Relaxed structures: P-62m SrAs(10-10) on P4/nmm LaOCl(001)

2 cells of SrAs(10-10) on 6 of LaOCl(001), with [1-210] along [100]; the film is strained by −0.8% and −1.5% in the plane and +0.8% along its normal. The learned potential PET-MAD placed the film on the substrate, for up to three pairs of terminations. DFT then relaxed up to 6 Å on each side of the interface, with the rest of the substrate held and the rest of the film rigid, and the same atoms of each slab alone.

The interface (48 As, 36 Cl, 36 La, 36 O and 48 Sr atoms), relaxed in r2SCAN+rVV10:
204
Lattice="8.1982 0 0 0 12.2973 0 0 0 61.44" pbc="T T F"
Cl 2.048 0.003 6.819
Cl 6.147 0.003 6.819
Cl 2.048 4.102 6.819
Cl 6.147 4.102 6.819
Cl 2.048 8.201 6.819
Cl 6.147 8.201 6.819
La 0.003 2.049 8.233
La 4.102 2.049 8.233
La 0.003 6.148 8.233
La 4.102 6.148 8.233
La 0.003 10.247 8.233
La 4.102 10.247 8.233
O 0.005 0.001 9.447
O 4.105 0.001 9.447
O 2.054 2.05 9.444
O 6.153 2.05 9.444
O 0.005 4.1 9.447
O 4.105 4.1 9.447
O 2.054 6.149 9.444
O 6.153 6.149 9.444
O 0.005 8.199 9.447
O 4.105 8.199 9.447
O 2.054 10.248 9.444
O 6.153 10.248 9.444
La 2.052 0.002 10.655
La 6.151 0.002 10.655
La 2.052 4.101 10.655
La 6.151 4.101 10.655
La 2.052 8.2 10.655
La 6.151 8.2 10.655
Cl 0 2.05 12.008
Cl 4.099 2.05 12.008
Cl 0 6.149 12.008
Cl 4.099 6.149 12.008
Cl 0 10.248 12.008
Cl 4.099 10.248 12.008
Cl 2.05 0 13.81
Cl 6.149 0 13.81
Cl 2.05 4.099 13.81
Cl 6.149 4.099 13.81
Cl 2.05 8.198 13.81
Cl 6.149 8.198 13.81
La 0 2.05 15.141
La 4.099 2.05 15.141
La 0 6.149 15.141
La 4.099 6.149 15.141
La 0 10.248 15.141
La 4.099 10.248 15.141
O 0 0 16.354
O 4.099 0 16.354
O 2.05 2.05 16.354
O 6.149 2.05 16.354
O 0 4.099 16.354
O 4.099 4.099 16.354
O 2.05 6.149 16.354
O 6.149 6.149 16.354
O 0 8.198 16.354
O 4.099 8.198 16.354
O 2.05 10.248 16.354
O 6.149 10.248 16.354
La 2.05 0 17.566
La 6.149 0 17.566
La 2.05 4.099 17.566
La 6.149 4.099 17.566
La 2.05 8.198 17.566
La 6.149 8.198 17.566
Cl 0 2.05 18.897
Cl 4.099 2.05 18.897
Cl 0 6.149 18.897
Cl 4.099 6.149 18.897
Cl 0 10.248 18.897
Cl 4.099 10.248 18.897
Cl 2.05 0 20.699
Cl 6.149 0 20.699
Cl 2.05 4.099 20.699
Cl 6.149 4.099 20.699
Cl 2.05 8.198 20.699
Cl 6.149 8.198 20.699
La 0.055 2.043 22.047
La 4.066 2.062 22.003
La 4.055 6.137 22.042
La 0.049 6.17 22.04
La 0.039 10.236 22.023
La 4.045 10.256 22.071
O 6.143 2.05 23.123
O 6.153 6.153 23.108
O 4.072 0.053 23.246
O 0.056 4.116 23.217
O 4.056 8.181 23.231
O 6.165 10.247 23.15
O 2.09 2.064 23.349
O 4.064 4.079 23.291
O 0.03 8.214 23.311
O 0.033 12.265 23.253
O 2.05 6.144 23.384
O 2.005 10.246 23.357
La 6.156 0.01 24.338
La 6.175 4.095 24.316
La 6.133 8.197 24.343
La 2.052 0.026 24.579
La 2.034 4.102 24.593
La 2.071 8.187 24.615
Cl 8.124 2.028 25.53
Cl 4.141 10.311 25.482
Cl 4.407 6.108 25.779
Cl 7.861 6.142 25.814
Cl 5.027 2.096 26.31
Cl 7.292 10.2 26.402
As 2.123 0.239 27.966
As 2.257 8.637 27.962
As 2.045 2.796 28.094
Sr 4.517 4.495 28.208
Sr 4.569 10.633 28.224
Sr 7.536 1.477 28.312
As 2.051 6.201 28.419
Sr 7.639 7.602 28.369
Sr 0.964 10.659 30.416
Sr 3.582 1.451 30.502
As 6.183 3.245 30.549
As 6.202 5.756 30.523
As 6.227 11.923 30.518
Sr 0.889 4.484 30.592
Sr 3.649 7.572 30.593
As 6.243 9.416 30.556
Sr 7.479 1.423 32.794
Sr 7.479 7.571 32.794
As 2.129 0.153 32.95
As 2.129 6.302 32.95
As 2.096 2.705 32.954
As 2.096 8.853 32.954
Sr 4.764 4.5 33.097
Sr 4.764 10.649 33.097
Sr 0.664 4.498 35.21
Sr 0.664 10.647 35.21
As 6.227 0.155 35.355
As 6.194 2.705 35.352
As 6.227 6.303 35.355
As 6.194 8.854 35.352
Sr 3.38 1.424 35.51
Sr 3.38 7.573 35.51
Sr 7.74 1.438 37.761
As 2.115 3.26 37.76
Sr 5.017 4.506 37.762
As 2.095 5.749 37.759
Sr 7.74 7.587 37.761
As 2.115 9.408 37.76
Sr 5.017 10.655 37.762
As 2.095 11.898 37.759
Sr 3.38 1.423 40.009
Sr 3.38 7.571 40.009
As 6.228 0.153 40.166
As 6.195 2.705 40.169
As 6.228 6.302 40.166
As 6.195 8.853 40.169
Sr 0.665 4.5 40.313
Sr 0.665 10.649 40.313
Sr 4.763 4.498 42.426
Sr 4.763 10.647 42.426
As 2.128 0.155 42.571
As 2.095 2.705 42.568
As 2.128 6.303 42.571
As 2.095 8.854 42.568
Sr 7.479 1.424 42.726
Sr 7.479 7.573 42.726
Sr 3.641 1.438 44.976
As 6.214 3.26 44.976
Sr 0.917 4.506 44.978
As 6.194 5.749 44.975
Sr 3.641 7.587 44.976
As 6.214 9.408 44.976
Sr 0.917 10.655 44.978
As 6.194 11.898 44.975
Sr 7.479 1.423 47.225
Sr 7.479 7.571 47.225
As 2.129 0.153 47.381
As 2.096 2.705 47.385
As 2.129 6.302 47.381
As 2.096 8.853 47.385
Sr 4.764 4.5 47.529
Sr 4.764 10.649 47.529
Sr 0.664 4.498 49.642
Sr 0.664 10.647 49.642
As 6.227 0.155 49.786
As 6.194 2.705 49.783
As 6.227 6.303 49.786
As 6.194 8.854 49.783
Sr 3.38 1.424 49.941
Sr 3.38 7.573 49.941
Sr 7.762 1.433 52.124
Sr 7.762 7.581 52.124
Sr 5.049 4.505 52.186
Sr 5.049 10.653 52.186
As 2.121 3.254 52.269
As 2.125 5.755 52.273
As 2.121 9.403 52.269
As 2.125 11.904 52.273
Sr 3.567 1.433 54.36
Sr 3.567 7.582 54.36
As 6.244 0.184 54.499
As 6.243 2.676 54.508
As 6.244 6.332 54.499
As 6.243 8.825 54.508
Sr 0.369 4.505 54.598
Sr 0.369 10.654 54.598

The strained slab of P-62m SrAs(10-10) alone (48 As and 48 Sr atoms), relaxed in r2SCAN+rVV10:
96
Lattice="8.1982 0 0 0 12.2973 0 0 0 40.32" pbc="T T F"
Sr 4.481 4.518 6.933
Sr 4.481 10.667 6.934
As 2.157 0.183 6.979
As 2.158 2.704 6.971
As 2.157 6.332 6.979
As 2.157 8.852 6.971
Sr 7.705 1.443 7.196
Sr 7.705 7.592 7.196
As 6.231 3.268 9.273
Sr 0.982 4.517 9.313
As 6.231 5.764 9.271
As 6.231 9.417 9.273
Sr 0.982 10.665 9.313
As 6.231 11.913 9.271
Sr 3.647 1.446 9.365
Sr 3.647 7.594 9.365
Sr 7.494 1.435 11.585
Sr 7.494 7.584 11.585
As 2.143 0.166 11.741
As 2.11 2.717 11.745
As 2.143 6.315 11.741
As 2.11 8.866 11.745
Sr 4.779 4.512 11.889
Sr 4.779 10.661 11.889
Sr 0.679 4.511 14.002
Sr 0.679 10.659 14.002
As 6.242 0.167 14.147
As 6.209 2.718 14.144
As 6.242 6.316 14.147
As 6.209 8.867 14.144
Sr 3.395 1.437 14.302
Sr 3.395 7.586 14.302
Sr 7.754 1.451 16.552
As 2.13 3.272 16.552
Sr 5.031 4.519 16.554
As 2.11 5.762 16.551
Sr 7.754 7.6 16.552
As 2.13 9.421 16.552
Sr 5.031 10.668 16.554
As 2.11 11.91 16.551
Sr 3.395 1.435 18.801
Sr 3.395 7.584 18.801
As 6.243 0.166 18.957
As 6.209 2.717 18.961
As 6.243 6.315 18.957
As 6.209 8.866 18.961
Sr 0.679 4.512 19.105
Sr 0.679 10.661 19.105
Sr 4.778 4.511 21.218
Sr 4.778 10.659 21.218
As 2.143 0.167 21.362
As 2.11 2.718 21.359
As 2.143 6.316 21.362
As 2.11 8.867 21.359
Sr 7.494 1.437 21.518
Sr 7.494 7.586 21.518
Sr 3.655 1.451 23.768
As 6.229 3.272 23.768
Sr 0.932 4.519 23.769
As 6.209 5.762 23.767
Sr 3.655 7.6 23.768
As 6.229 9.421 23.768
Sr 0.932 10.668 23.769
As 6.209 11.91 23.767
Sr 7.494 1.435 26.017
Sr 7.494 7.584 26.017
As 2.143 0.166 26.173
As 2.11 2.717 26.177
As 2.143 6.315 26.173
As 2.11 8.866 26.177
Sr 4.779 4.512 26.32
Sr 4.779 10.661 26.32
Sr 0.679 4.511 28.433
Sr 0.679 10.659 28.433
As 6.242 0.167 28.578
As 6.209 2.718 28.575
As 6.242 6.316 28.578
As 6.209 8.867 28.575
Sr 3.395 1.437 28.733
Sr 3.395 7.586 28.733
Sr 7.777 1.445 30.915
Sr 7.777 7.594 30.915
Sr 5.063 4.517 30.978
Sr 5.063 10.666 30.978
As 2.136 3.267 31.061
As 2.14 5.768 31.065
As 2.136 9.415 31.061
As 2.14 11.917 31.065
Sr 3.582 1.446 33.152
Sr 3.582 7.595 33.152
As 6.259 0.196 33.29
As 6.258 2.689 33.3
As 6.259 6.345 33.29
As 6.258 8.838 33.3
Sr 0.384 4.517 33.39
Sr 0.384 10.666 33.39
